Relaxed point defects in KBiO3 (R-3c)

Each is one defect in a periodic cell, named by the atoms that it adds and removes. Nearby atoms may have rearranged, and its site needn't be the most stable one. Unless it was free, the lattice is the bulk crystal's, which may come from another functional.

One Bi vacancy (Bi11K12O36, charge -5), relaxed in r2SCAN:
59
Lattice="-8.5354 -4.9279 0 -8.5354 4.9279 0 0 3.2853 -12.2063" pbc="T T T"
Bi -11.366 0.012 -12.104
Bi -5.699 -0.003 -12.11
Bi -8.535 4.926 -12.118
O -9.573 0.289 -11.006
O -6.819 1.423 -11.011
O -14.852 3.242 -10.967
O -9.16 3.239 -10.988
O -3.49 3.24 -11.012
O -12.444 5.232 -10.995
O -6.773 5.229 -10.963
O -9.675 6.355 -11.037
O -12.52 1.378 -10.944
K -5.696 3.299 -9.457
K -11.367 3.296 -9.399
K -8.539 -1.672 -9.281
K -8.422 1.508 -8.575
K -14.377 1.62 -8.552
K -2.816 1.809 -8.578
O -6.583 -1.036 -7.755
O -10.031 -0.244 -7.776
O -9.05 6.185 -7.758
O -6.228 1.754 -7.284
O -4.099 3.612 -7.296
O -6.763 4.544 -7.267
O -3.802 -0.203 -7.229
O -12.137 1.737 -7.24
O -9.644 3.376 -7.208
Bi -11.321 -0.016 -6.232
Bi -5.732 -0.029 -6.217
Bi -8.562 4.989 -6.207
Bi -11.384 3.28 -5.976
Bi -5.692 3.295 -5.924
O -4.564 -1.3 -4.852
O -13.148 -0.167 -4.879
O -4.93 1.629 -4.887
O -7.495 3.491 -4.862
O -10.393 -1.104 -4.801
O -7.132 -0.289 -4.778
O -16.658 1.411 -4.76
O -10.839 1.622 -4.847
O -10.227 4.563 -4.823
K -8.593 1.387 -3.673
K -2.55 1.734 -3.678
K -14.454 1.822 -3.685
K -11.518 0.06 -2.724
K -5.544 0.095 -2.715
K -8.523 4.768 -2.691
O -7.404 -3.052 -1.202
O -4.617 -1.977 -1.228
O -10.32 -1.908 -1.197
O -13.652 0.042 -1.202
O -7.885 0.041 -1.205
O -2.254 0.06 -1.229
O -10.22 1.903 -1.231
O -4.508 1.953 -1.191
O -7.416 2.912 -1.211
Bi -8.53 -1.64 -0.091
Bi -11.382 3.287 -0.099
Bi -5.684 3.285 -0.037

One Bi vacancy (Bi11K12O36, charge -3, atomic moments summing to 1.6 μB), loosely relaxed in r2SCAN:
59
Lattice="-8.5354 -4.9279 0 -8.5354 4.9279 0 0 3.2853 -12.2063" pbc="T T T"
Bi -11.377 0.012 -12.119
Bi -5.7 -0.004 -12.132
Bi -8.535 4.928 -12.121
O -9.585 0.291 -11.027
O -12.528 1.384 -10.973
O -6.831 1.405 -11.026
O -14.857 3.242 -10.998
O -9.154 3.237 -11
O -3.48 3.251 -11.005
O -6.77 5.23 -10.98
O -12.468 5.25 -10.993
O -9.69 6.325 -11.012
K -11.376 3.322 -9.454
K -5.702 3.278 -9.491
K -8.53 -1.652 -9.364
K -8.425 1.473 -8.599
K -14.44 1.625 -8.596
K -2.741 1.839 -8.598
O -6.617 -1.053 -7.711
O -9.98 -0.301 -7.696
O -8.973 6.266 -7.676
O -12.188 1.793 -7.263
O -6.249 1.757 -7.26
O -4.101 3.572 -7.282
O -3.738 -0.145 -7.205
O -9.626 3.372 -7.201
O -6.727 4.557 -7.217
Bi -11.365 0.036 -6.33
Bi -5.692 -0.04 -6.279
Bi -8.549 4.976 -6.204
Bi -11.37 3.294 -5.982
Bi -5.687 3.274 -5.909
O -4.57 -1.275 -4.868
O -10.855 1.576 -4.887
O -8.165 -3.411 -4.772
O -10.38 -1.162 -4.809
O -12.963 -0.321 -4.825
O -7.205 -0.332 -4.811
O -5.116 1.551 -4.822
O -7.436 3.64 -4.79
O -10.177 4.526 -4.797
K -8.574 1.52 -3.662
K -14.367 1.726 -3.711
K -2.694 1.642 -3.648
K -5.602 0.018 -2.623
K -11.444 0.078 -2.612
K -8.54 4.854 -2.6
O -7.38 -3.008 -1.237
O -4.591 -2.006 -1.244
O -10.312 -1.941 -1.224
O -13.659 0.039 -1.224
O -7.929 0.049 -1.231
O -2.285 0.055 -1.236
O -10.205 1.944 -1.234
O -4.516 1.95 -1.214
O -7.428 2.924 -1.217
Bi -8.534 -1.639 -0.103
Bi -11.385 3.29 -0.083
Bi -5.689 3.284 -0.059

One Bi vacancy (Bi11K12O36, charge -1, atomic moments summing to 3.3 μB), loosely relaxed in r2SCAN:
59
Lattice="-8.5354 -4.9279 0 -8.5354 4.9279 0 0 3.2853 -12.2063" pbc="T T T"
Bi -11.384 0.01 -12.143
Bi -5.694 -0.003 -12.099
Bi -8.537 4.93 -12.109
O -9.626 0.328 -11.004
O -12.54 1.361 -10.992
O -6.857 1.365 -10.981
O -14.826 3.233 -10.974
O -9.14 3.239 -10.983
O -3.438 3.261 -10.984
O -6.765 5.234 -10.993
O -12.478 5.277 -10.952
O -9.694 6.301 -10.981
K -5.682 3.254 -9.556
K -8.549 -1.637 -9.495
K -11.404 3.279 -9.548
K -8.519 1.538 -8.635
K -14.316 1.557 -8.65
K -2.774 1.759 -8.593
O -6.757 -1.22 -7.591
O -8.901 6.416 -7.619
O -9.819 -0.388 -7.462
O -3.912 -0.276 -7.31
O -12.047 1.684 -7.279
O -6.283 1.702 -7.303
O -9.717 3.473 -7.308
O -4.075 3.596 -7.276
O -6.773 4.489 -7.323
Bi -8.554 4.927 -6.28
Bi -11.363 -0.005 -6.153
Bi -5.744 -0.03 -6.241
Bi -11.422 3.289 -6.011
Bi -5.701 3.273 -5.96
O -10.083 -1.123 -5.003
O -4.67 -1.316 -4.913
O -10.246 4.689 -4.944
O -13.006 -0.407 -4.77
O -7.318 -0.149 -4.809
O -16.402 1.398 -4.818
O -5.175 1.545 -4.842
O -10.901 1.661 -4.813
O -7.464 3.708 -4.837
K -2.75 1.833 -3.697
K -14.17 1.63 -3.519
K -8.617 1.673 -3.548
K -11.364 0.03 -2.586
K -5.638 0.007 -2.591
K -8.582 4.919 -2.58
O -7.366 -3.005 -1.209
O -10.275 -1.982 -1.244
O -4.597 -1.991 -1.202
O -2.303 0.043 -1.238
O -13.628 0.052 -1.202
O -7.946 0.053 -1.218
O -10.218 1.945 -1.204
O -4.517 1.967 -1.242
O -7.45 2.954 -1.209
Bi -8.533 -1.639 -0.086
Bi -11.386 3.293 -0.059
Bi -5.692 3.288 -0.077

One Bi vacancy (Bi11K12O36, charge -2, atomic moments summing to 0.8 μB), loosely relaxed in r2SCAN:
59
Lattice="-8.5354 -4.9279 0 -8.5354 4.9279 0 0 3.2853 -12.2063" pbc="T T T"
Bi -11.377 0.009 -12.117
Bi -5.697 -0.001 -12.124
Bi -8.532 4.925 -12.124
O -9.606 0.307 -10.993
O -12.535 1.363 -10.96
O -6.838 1.382 -11.001
O -14.835 3.249 -10.97
O -9.135 3.241 -10.988
O -3.458 3.247 -10.995
O -12.467 5.254 -10.989
O -6.786 5.253 -10.965
O -9.688 6.308 -11.001
K -11.373 3.295 -9.51
K -5.701 3.293 -9.518
K -8.539 -1.663 -9.388
K -8.453 1.499 -8.577
K -14.367 1.642 -8.564
K -2.793 1.79 -8.585
O -6.739 -1.097 -7.551
O -9.887 -0.363 -7.536
O -9.004 6.38 -7.528
O -12.067 1.725 -7.316
O -6.223 1.744 -7.3
O -9.668 3.457 -7.294
O -4.093 3.62 -7.31
O -6.77 4.542 -7.28
O -12.375 4.676 -7.308
Bi -11.396 0.019 -6.216
Bi -5.661 0.011 -6.221
Bi -8.546 4.902 -6.191
Bi -11.382 3.282 -6.019
Bi -5.689 3.29 -5.95
O -4.564 -1.293 -4.887
O -10.324 -1.142 -4.893
O -7.19 -0.321 -4.875
O -16.656 1.488 -4.861
O -10.843 1.622 -4.874
O -5.012 1.609 -4.861
O -10.217 4.56 -4.853
O -13.094 -0.24 -4.846
O -7.461 3.561 -4.833
K -8.575 1.443 -3.657
K -2.615 1.719 -3.664
K -14.408 1.777 -3.676
K -11.464 0.056 -2.657
K -5.589 0.053 -2.656
K -8.538 4.827 -2.638
O -7.394 -3.026 -1.21
O -4.6 -1.984 -1.227
O -10.304 -1.937 -1.206
O -13.658 0.038 -1.207
O -7.911 0.037 -1.211
O -2.268 0.052 -1.224
O -10.213 1.93 -1.222
O -4.518 1.955 -1.201
O -7.422 2.925 -1.211
Bi -8.534 -1.643 -0.081
Bi -11.383 3.287 -0.079
Bi -5.689 3.286 -0.045

One interstitial O atom (Bi12K12O37, charge -2), loosely relaxed in r2SCAN:
61
Lattice="-8.5354 -4.9279 0 -8.5354 4.9279 0 0 3.2853 -12.2063" pbc="T T T"
O -10.82 4.3 -12.142
Bi -2.902 4.848 -12.112
Bi -14.244 4.872 -12.072
O -9.612 6.474 -11.074
O -12.614 1.261 -10.96
O -14.799 3.163 -10.956
O -3.474 3.162 -11.014
O -6.894 5.231 -11.048
O -9.729 0.338 -10.923
O -6.969 1.154 -10.902
O -4.201 0.579 -10.789
O -8.779 3.19 -10.836
K -5.795 3.189 -9.763
K -11.351 3.326 -9.805
K -8.493 -1.584 -9.641
K -14.223 1.58 -8.767
K -2.825 1.677 -8.786
K -8.566 1.611 -8.697
O -6.844 -1.378 -7.334
O -9.624 -0.359 -7.317
O -11.968 1.664 -7.326
O -6.296 1.663 -7.311
O -0.578 1.668 -7.334
O -9.693 3.558 -7.329
O -4.004 3.56 -7.323
O -12.445 4.601 -7.324
O -6.772 4.58 -7.325
Bi -11.376 -0.017 -6.17
Bi -5.673 -0.028 -6.193
Bi -8.532 4.912 -6.188
Bi -8.527 -1.668 -6.024
Bi -11.373 3.268 -6.029
Bi -5.683 3.267 -6.026
O -10.274 -1.319 -4.873
O -13.05 -0.317 -4.868
O -7.339 -0.344 -4.884
O -16.483 1.578 -4.883
O -10.755 1.586 -4.898
O -5.101 1.574 -4.881
O -13.143 3.558 -4.901
O -7.434 3.616 -4.888
O -10.228 4.649 -4.904
K -8.442 1.612 -3.553
K -14.264 1.574 -3.433
K -2.847 1.679 -3.441
K -5.709 -0.039 -2.482
K -8.636 4.814 -2.455
K -11.26 0.174 -2.385
O -9.9 2.578 -1.652
O -8.106 -0.029 -1.288
O -2.454 0.036 -1.267
O -7.343 2.79 -1.333
O -7.402 -3.019 -1.18
O -4.617 -2.103 -1.241
O -10.306 -2.045 -1.193
O -13.694 0.003 -1.211
O -4.53 1.931 -1.247
Bi -11.352 3.128 -0.134
Bi -5.741 3.212 -0.097
Bi -8.584 -1.67 -0.023
Bi -8.716 1.619 -0.017

One interstitial Bi atom (Bi13K12O36, charge +5), relaxed in r2SCAN:
61
Lattice="-8.5354 -4.9279 0 -8.5354 4.9279 0 0 3.2853 -12.2063" pbc="T T T"
Bi -8.515 4.914 -12.174
Bi -11.358 -0.011 -12.072
Bi -5.676 -0.013 -12.118
O -9.702 0.501 -10.86
O -12.638 1.158 -10.857
O -6.876 1.292 -10.944
O -14.722 3.212 -10.946
O -3.177 3.215 -10.863
O -12.481 5.321 -10.949
O -8.924 3.375 -10.666
O -6.993 5.311 -10.654
O -9.63 6.009 -10.652
K -8.521 -1.503 -9.74
K -11.513 3.195 -9.734
K -5.512 3.19 -9.747
Bi -8.511 4.899 -9.159
K -8.525 1.447 -8.579
K -14.065 1.708 -8.578
K -2.97 1.711 -8.581
O -9.628 3.793 -7.664
O -6.989 4.498 -7.651
O -8.92 6.426 -7.664
O -9.715 -0.551 -7.462
O -11.735 1.679 -7.456
O -4.112 3.744 -7.465
O -6.892 -1.311 -7.375
O -6.197 1.682 -7.378
O -12.477 4.515 -7.371
Bi -11.366 -0.021 -6.248
Bi -5.677 -0.013 -6.205
Bi -8.519 -1.549 -6.059
Bi -11.478 3.215 -6.052
Bi -5.584 3.214 -6.069
Bi -8.524 4.913 -6.141
O -10.296 -1.356 -4.957
O -13.061 -0.277 -4.962
O -16.54 1.635 -5.003
O -10.735 1.582 -4.962
O -7.356 3.634 -5.005
O -10.217 4.536 -5.006
O -7.383 -0.226 -4.929
O -5.018 1.568 -4.928
O -13.192 3.541 -4.927
K -14.258 1.602 -3.487
K -2.796 1.612 -3.477
K -8.507 1.683 -3.547
K -11.319 0.025 -2.637
K -5.708 0.007 -2.632
K -8.519 4.862 -2.558
O -7.385 -3.089 -1.176
O -4.645 -1.94 -1.198
O -2.222 0.035 -1.169
O -13.541 0.051 -1.192
O -10.293 -1.947 -1.145
O -7.991 -0.017 -1.109
O -4.529 1.874 -1.144
O -10.2 2.016 -1.112
O -7.347 2.915 -1.097
Bi -14.102 -1.594 -0.055
Bi -2.937 -1.605 -0.066
Bi -8.513 -1.757 -0.041

O in place of one K atom (Bi12K11O37, charge +1), loosely relaxed in r2SCAN:
60
Lattice="-8.5354 -4.9279 0 -8.5354 4.9279 0 0 3.2853 -12.2063" pbc="T T T"
Bi -5.722 -0.003 -12.2
Bi -11.347 0.091 -12.144
Bi -8.378 4.902 -11.908
O -9.547 0.288 -11.108
O -6.779 1.449 -11.139
O -12.458 1.488 -11.041
O -14.792 3.281 -11.022
O -3.448 3.341 -10.964
O -6.56 5.225 -10.958
O -12.517 5.359 -10.979
O -9.002 3.175 -10.901
O -9.481 6.075 -10.259
K -11.31 3.349 -9.588
K -5.741 3.257 -9.528
O -8.639 6.705 -9.222
K -8.353 1.143 -8.876
K -14.354 1.79 -8.76
K -3.079 1.768 -8.707
O -9.14 6.469 -7.875
O -6.922 -1.208 -7.371
O -9.79 -0.342 -7.369
O -9.711 3.352 -7.359
O -6.729 4.586 -7.352
O -3.956 -0.311 -7.311
O -6.281 1.712 -7.267
O -12.127 1.688 -7.237
O -4.059 3.6 -7.231
Bi -8.554 4.794 -6.376
Bi -8.578 -1.478 -6.108
Bi -11.457 0.038 -6.115
Bi -5.691 0.033 -6.144
Bi -11.422 3.282 -6.028
Bi -5.709 3.297 -5.946
O -16.618 1.624 -5.266
O -10.237 4.731 -5.048
O -10.283 -1.275 -4.885
O -7.39 -0.3 -4.859
O -7.498 3.692 -4.892
O -4.611 -1.276 -4.85
O -13.074 -0.314 -4.764
O -10.792 1.64 -4.843
O -5.178 1.614 -4.793
K -14.399 1.667 -3.643
K -8.474 1.671 -3.469
K -2.861 1.709 -3.531
K -5.701 0.004 -2.559
K -8.568 4.922 -2.598
K -11.336 0.213 -2.495
O -7.363 -2.938 -1.341
O -4.566 -2.027 -1.316
O -10.289 -1.912 -1.291
O -13.673 0.066 -1.314
O -8.002 0.145 -1.204
O -2.302 0.072 -1.235
O -4.514 1.952 -1.224
O -7.487 2.991 -1.081
O -10.163 2.042 -0.761
Bi -8.52 -1.623 -0.163
Bi -14.175 -1.59 -0.097
Bi -3.005 -1.515 -0.067

O in place of one K atom (Bi12K11O37, charge +3), loosely relaxed in r2SCAN:
60
Lattice="-8.5354 -4.9279 0 -8.5354 4.9279 0 0 3.2853 -12.2063" pbc="T T T"
Bi -5.755 -0.044 -12.165
Bi -11.373 0.045 -12.069
Bi -8.323 4.795 -12.136
O -6.801 1.433 -11.107
O -9.571 0.255 -11.03
O -14.828 3.237 -10.986
O -9.023 3.228 -10.962
O -12.49 5.315 -11.028
O -12.525 1.375 -10.922
O -3.404 3.244 -10.936
O -6.702 5.261 -10.938
O -9.41 6.259 -10.308
K -11.328 3.317 -9.634
K -5.758 3.301 -9.537
O -8.676 6.968 -9.481
K -8.427 1.252 -8.787
K -3.07 1.749 -8.661
K -14.316 1.8 -8.664
O -8.9 6.695 -8.221
O -9.82 -0.508 -7.418
O -9.726 3.521 -7.378
O -6.948 -1.145 -7.343
O -12.022 1.692 -7.335
O -4.089 3.643 -7.272
O -12.485 4.614 -7.343
O -6.795 4.638 -7.256
O -6.309 1.76 -7.227
Bi -11.454 0.049 -6.155
Bi -5.653 0.065 -6.155
Bi -8.538 4.694 -6.158
Bi -8.543 -1.363 -6.007
Bi -11.452 3.278 -6.05
Bi -5.661 3.306 -5.914
O -8.188 -3.28 -5.323
O -4.638 -1.318 -4.896
O -10.758 1.647 -4.92
O -10.237 4.628 -4.925
O -10.253 -1.158 -4.826
O -13.056 -0.261 -4.788
O -7.314 -0.233 -4.802
O -5.032 1.62 -4.838
O -7.421 3.636 -4.767
K -14.474 1.667 -3.622
K -8.546 1.634 -3.46
K -2.775 1.735 -3.492
K -5.634 0.045 -2.602
K -11.366 0.2 -2.504
K -8.606 4.821 -2.503
O -7.425 -3.059 -1.267
O -4.666 -2.065 -1.343
O -13.672 0.033 -1.256
O -7.974 -0.018 -1.297
O -10.34 -1.919 -1.189
O -2.37 0.072 -1.244
O -4.512 1.921 -1.157
O -7.376 2.874 -1.203
O -10.123 2.093 -0.831
Bi -3.075 -1.545 -0.159
Bi -8.539 -1.7 -0.129
Bi -14.168 -1.619 -0.051

O in place of one K atom (Bi12K11O37, charge -1), loosely relaxed in r2SCAN:
60
Lattice="-8.5354 -4.9279 0 -8.5354 4.9279 0 0 3.2853 -12.2063" pbc="T T T"
Bi -8.426 4.865 -12.203
Bi -11.351 0.031 -12.132
Bi -5.656 0.008 -12.15
O -6.77 1.438 -11.079
O -6.655 5.182 -11.099
O -9.588 0.327 -11.038
O -12.499 1.414 -11.028
O -9.078 3.22 -11.032
O -14.783 3.268 -11.037
O -3.48 3.285 -11.019
O -12.432 5.256 -10.997
O -9.66 6.153 -10.818
O -9.008 7.179 -10.164
K -11.333 3.233 -9.537
K -5.702 3.32 -9.519
K -15.06 1.776 -8.854
K -8.239 0.911 -8.849
K -2.715 1.836 -8.679
O -6.929 -1.201 -7.278
O -3.924 -0.221 -7.26
O -12.108 1.717 -7.254
O -9.69 3.544 -7.271
O -9.711 -0.319 -7.226
O -6.314 1.736 -7.246
O -0.574 1.692 -7.233
O -4.044 3.584 -7.232
O -6.787 4.643 -7.231
Bi -11.44 0.047 -6.119
Bi -5.702 0.047 -6.123
Bi -8.564 4.932 -6.116
Bi -8.576 -1.611 -5.952
Bi -11.409 3.312 -6.01
Bi -5.719 3.319 -5.945
O -7.999 -3.303 -4.8
O -4.607 -1.261 -4.842
O -10.316 -1.249 -4.797
O -13.081 -0.29 -4.783
O -7.364 -0.304 -4.794
O -10.854 1.646 -4.824
O -5.145 1.636 -4.799
O -7.461 3.652 -4.799
O -10.236 4.619 -4.821
K -14.242 1.694 -3.518
K -8.558 1.653 -3.536
K -2.834 1.667 -3.511
K -11.343 0.042 -2.562
K -5.648 0.036 -2.573
K -8.53 4.935 -2.563
O -7.332 -2.998 -1.257
O -10.254 -1.979 -1.272
O -4.567 -1.979 -1.262
O -7.938 0.005 -1.315
O -13.609 0.076 -1.277
O -4.467 1.984 -1.265
O -7.371 2.943 -1.283
O -2.258 0.076 -1.246
O -10.161 1.973 -1.194
Bi -8.509 -1.665 -0.127
Bi -14.169 -1.605 -0.124
Bi -2.862 -1.604 -0.106

O in place of one K atom (Bi12K11O37, charge +2, atomic moments summing to 0.9 μB), loosely relaxed in r2SCAN:
60
Lattice="-8.5354 -4.9279 0 -8.5354 4.9279 0 0 3.2853 -12.2063" pbc="T T T"
Bi -5.76 -0.022 -12.192
Bi -11.368 0.079 -12.112
Bi -8.34 4.846 -12.069
O -9.577 0.292 -11.065
O -6.801 1.453 -11.137
O -12.495 1.45 -10.988
O -9.013 3.225 -10.967
O -14.823 3.268 -11.004
O -3.434 3.296 -10.972
O -6.65 5.264 -10.961
O -12.513 5.354 -11.046
O -9.443 5.938 -10.078
K -11.298 3.357 -9.624
K -5.77 3.304 -9.549
O -8.6 6.524 -9.177
K -8.384 1.214 -8.826
K -14.292 1.799 -8.717
K -3.127 1.776 -8.706
O -9.116 6.478 -7.905
O -9.775 -0.404 -7.374
O -9.688 3.438 -7.358
O -12.48 4.614 -7.351
O -6.925 -1.199 -7.344
O -12.043 1.704 -7.307
O -6.267 1.747 -7.274
O -4.068 3.653 -7.269
O -6.77 4.626 -7.288
Bi -5.661 0.058 -6.171
Bi -8.541 4.752 -6.237
Bi -11.441 0.057 -6.141
Bi -11.427 3.29 -6.052
Bi -8.546 -1.418 -6.034
Bi -5.663 3.308 -5.939
O -16.67 1.635 -5.253
O -10.243 4.703 -4.991
O -4.618 -1.289 -4.892
O -10.78 1.661 -4.881
O -10.258 -1.197 -4.841
O -13.046 -0.284 -4.781
O -7.336 -0.239 -4.834
O -5.085 1.62 -4.838
O -7.435 3.664 -4.821
K -14.421 1.667 -3.637
K -8.517 1.669 -3.472
K -2.826 1.74 -3.519
K -5.673 0.038 -2.611
K -8.6 4.889 -2.57
K -11.338 0.216 -2.505
O -4.651 -2.043 -1.37
O -7.412 -3.007 -1.309
O -10.326 -1.909 -1.251
O -13.665 0.063 -1.288
O -7.991 0.054 -1.282
O -2.355 0.091 -1.273
O -4.53 1.94 -1.185
O -7.435 2.95 -1.16
O -10.137 2.11 -0.778
Bi -8.544 -1.668 -0.159
Bi -3.081 -1.505 -0.163
Bi -14.173 -1.583 -0.079

O in place of one Bi atom (Bi11K12O37, charge +1, atomic moments summing to 1.7 μB), loosely relaxed in r2SCAN:
60
Lattice="-8.5354 -4.9279 0 -8.5354 4.9279 0 0 3.2853 -12.2063" pbc="T T T"
Bi -5.738 -0.037 -12.166
Bi -8.57 4.884 -12.197
Bi -2.879 4.9 -12.073
O -6.863 1.378 -11.067
O -9.159 3.211 -11.054
O -14.863 3.233 -10.985
O -12.528 5.229 -11.026
O -6.878 5.272 -10.979
O -9.785 6.143 -11.026
O -9.657 0.354 -10.95
O -12.634 1.262 -10.907
O -3.359 3.177 -10.944
K -8.703 -1.791 -9.803
K -11.42 3.235 -9.704
K -5.641 3.325 -9.702
K -8.405 1.81 -8.831
K -2.845 1.465 -8.722
K -14.358 1.782 -8.668
O -7.33 -0.974 -7.573
O -8.967 6.597 -7.507
O -12.018 1.687 -7.356
O -4.017 3.506 -7.413
O -9.766 3.552 -7.439
O -6.776 4.569 -7.45
O -12.653 4.487 -7.342
O -6.265 1.72 -7.214
O -8.266 -0.339 -7.039
Bi -8.614 4.987 -6.394
Bi -11.332 -0.023 -6.299
Bi -11.367 3.245 -6.061
Bi -5.701 3.416 -6.05
Bi -5.51 0.199 -5.934
O -8.829 -1.975 -5.134
O -12.986 -0.169 -4.999
O -10.652 1.557 -4.983
O -10.222 4.646 -5.009
O -7.115 -0.269 -4.851
O -7.428 3.949 -4.918
O -4.425 -1.247 -4.757
O -4.954 1.863 -4.803
O -9.878 -1.325 -4.616
O -8.609 -3.17 -4.529
K -8.417 1.647 -3.597
K -14.439 1.699 -3.608
K -2.767 1.576 -3.425
K -11.44 0.044 -2.592
K -5.658 0.005 -2.477
K -8.634 4.789 -2.542
O -7.439 -3.069 -1.25
O -4.623 -2.064 -1.287
O -8.007 -0.004 -1.299
O -10.208 1.977 -1.327
O -7.422 2.872 -1.269
O -10.363 -1.995 -1.199
O -13.696 -0.01 -1.233
O -2.337 0.029 -1.215
O -4.537 1.912 -1.17
Bi -8.576 -1.676 -0.135
Bi -11.425 3.235 -0.126
Bi -5.729 3.249 -0.061

O in place of one Bi atom (Bi11K12O37, charge +3), loosely relaxed in r2SCAN:
60
Lattice="-8.5354 -4.9279 0 -8.5354 4.9279 0 0 3.2853 -12.2063" pbc="T T T"
Bi -11.396 0.036 -12.106
Bi -5.704 0.022 -12.102
Bi -8.549 4.956 -12.14
O -9.649 0.388 -10.961
O -6.88 1.359 -10.97
O -14.835 3.274 -10.963
O -9.073 3.266 -10.983
O -3.419 3.271 -10.972
O -12.488 5.286 -10.995
O -6.844 5.355 -10.964
O -9.753 6.251 -10.968
O -12.582 1.348 -10.95
K -5.76 3.36 -9.764
K -8.606 -1.675 -9.695
K -11.347 3.325 -9.738
K -3.118 1.661 -8.85
K -14.241 1.669 -8.816
K -8.532 1.656 -8.795
O -11.992 1.82 -7.402
O -4.222 3.653 -7.393
O -6.819 4.596 -7.366
O -9.643 3.588 -7.319
O -12.437 4.625 -7.29
O -6.385 1.579 -7.179
O -1.059 1.784 -7.217
O -6.837 -1.537 -6.974
O -9.848 -1.008 -6.348
Bi -11.661 0.13 -6.29
O -1.647 2.535 -6.16
Bi -8.523 5.011 -6.243
Bi -5.528 0.022 -6.061
Bi -11.272 3.344 -6.014
Bi -5.792 3.274 -5.974
O -7.661 -1.793 -5.77
O -15.907 1.823 -5.233
O -10.734 1.537 -4.998
O -10.134 4.779 -4.9
O -7.252 -0.797 -4.821
O -12.977 -0.448 -4.804
O -12.967 3.654 -4.802
O -7.441 3.848 -4.824
O -5.273 1.616 -4.724
K -8.449 1.637 -3.493
K -14.083 1.629 -3.362
K -2.881 1.73 -3.434
K -5.668 0.02 -2.374
K -11.354 0.063 -2.411
K -8.558 4.934 -2.436
O -8.027 0.067 -1.267
O -10.174 2.054 -1.278
O -7.408 2.918 -1.256
O -7.347 -2.937 -1.241
O -10.274 -1.989 -1.235
O -4.587 -1.995 -1.225
O -13.66 0.068 -1.2
O -2.337 0.09 -1.242
O -4.506 2.012 -1.223
Bi -14.238 -1.612 -0.078
Bi -8.538 -1.619 -0.097
Bi -2.859 -1.608 -0.099

O in place of one Bi atom (Bi11K12O37, charge -1), loosely relaxed in r2SCAN:
60
Lattice="-8.5354 -4.9279 0 -8.5354 4.9279 0 0 3.2853 -12.2063" pbc="T T T"
Bi -11.382 0.004 -12.153
Bi -14.219 4.916 -12.152
Bi -8.542 4.942 -12.155
O -9.602 0.306 -11.037
O -12.533 1.386 -11.03
O -6.832 1.385 -11.046
O -14.857 3.231 -11.044
O -9.147 3.246 -11.022
O -3.463 3.251 -11.019
O -12.462 5.24 -10.998
O -6.766 5.236 -11.048
O -9.685 6.322 -11.023
K -5.702 3.289 -9.617
K -11.377 3.278 -9.467
K -8.543 -1.648 -9.374
K -14.312 1.583 -8.705
K -8.437 1.599 -8.705
K -2.873 1.75 -8.693
O -6.645 -1.203 -7.613
O -9.841 -0.214 -7.598
O -9.125 6.356 -7.605
O -6.181 1.713 -7.367
O -4.09 3.665 -7.375
O -6.811 4.509 -7.366
O -3.765 -0.157 -7.112
O -12.2 1.756 -7.125
O -9.637 3.339 -7.113
Bi -5.73 -0.081 -6.284
Bi -11.29 0.012 -6.291
Bi -8.591 5.006 -6.282
Bi -5.695 3.29 -6.041
Bi -11.382 3.287 -5.891
O -8.538 -1.647 -5.327
O -8.172 -2.977 -4.79
O -9.868 -1.311 -4.788
O -4.653 -1.278 -4.806
O -12.733 -0.663 -4.795
O -7.582 -0.675 -4.78
O -10.8 1.54 -4.807
O -5.588 1.502 -4.791
O -7.288 4.089 -4.79
O -10.162 4.658 -4.799
K -14.221 1.456 -3.674
K -8.381 1.746 -3.68
K -3.007 1.727 -3.676
K -5.711 -0.1 -2.56
K -11.277 0.033 -2.573
K -8.616 4.997 -2.556
O -7.336 -2.963 -1.272
O -10.277 -2.015 -1.275
O -4.565 -2.035 -1.258
O -13.622 0.04 -1.266
O -2.331 0.045 -1.265
O -7.998 0.056 -1.269
O -4.531 1.926 -1.258
O -10.192 1.985 -1.265
O -7.442 2.951 -1.271
Bi -8.535 -1.643 -0.12
Bi -11.381 3.287 -0.095
Bi -5.691 3.287 -0.131

O in place of one Bi atom (Bi11K12O37, charge -3), loosely relaxed in r2SCAN:
60
Lattice="-8.5354 -4.9279 0 -8.5354 4.9279 0 0 3.2853 -12.2063" pbc="T T T"
Bi -11.372 -0.004 -12.138
Bi -5.689 -0.024 -12.097
Bi -8.535 4.922 -12.149
O -9.588 0.288 -11.033
O -12.527 1.372 -11
O -6.834 1.397 -11.021
O -14.864 3.209 -10.998
O -9.166 3.231 -11.024
O -3.464 3.242 -11.005
O -12.451 5.233 -10.962
O -6.751 5.188 -11.032
O -9.656 6.332 -11.019
K -5.668 3.255 -9.522
K -11.393 3.254 -9.412
K -8.538 -1.589 -9.307
K -14.316 1.572 -8.653
K -8.458 1.571 -8.67
K -2.785 1.802 -8.636
O -6.523 -1.121 -7.759
O -9.991 -0.157 -7.676
O -9.003 6.32 -7.727
O -6.774 4.497 -7.367
O -6.262 1.708 -7.298
O -3.727 -0.16 -7.166
O -9.652 3.38 -7.212
O -4.076 3.528 -7.24
O -12.213 1.752 -7.077
Bi -5.666 -0.085 -6.296
Bi -8.559 4.997 -6.334
Bi -11.313 -0.038 -6.176
Bi -5.737 3.289 -5.968
Bi -11.332 3.292 -5.908
O -8.171 -1.844 -5.342
O -7.875 -3.188 -4.862
O -7.509 3.785 -4.87
O -10.156 4.762 -4.898
O -4.507 -1.174 -4.766
O -7.256 -0.922 -4.79
O -13.139 -0.307 -4.83
O -5.509 1.507 -4.761
O -10.756 1.649 -4.773
O -10.475 -1.184 -4.732
K -8.371 1.423 -3.779
K -2.989 1.693 -3.687
K -14.144 1.685 -3.553
K -8.58 4.918 -2.656
K -5.634 -0.051 -2.555
K -11.388 0.032 -2.623
O -10.292 -1.994 -1.256
O -7.951 0.033 -1.259
O -7.432 2.926 -1.26
O -7.352 -3.018 -1.233
O -4.583 -2.02 -1.203
O -13.631 0.036 -1.213
O -2.297 0.031 -1.248
O -10.208 1.937 -1.238
O -4.522 1.926 -1.235
Bi -8.534 -1.656 -0.117
Bi -11.369 3.274 -0.071
Bi -5.691 3.271 -0.093
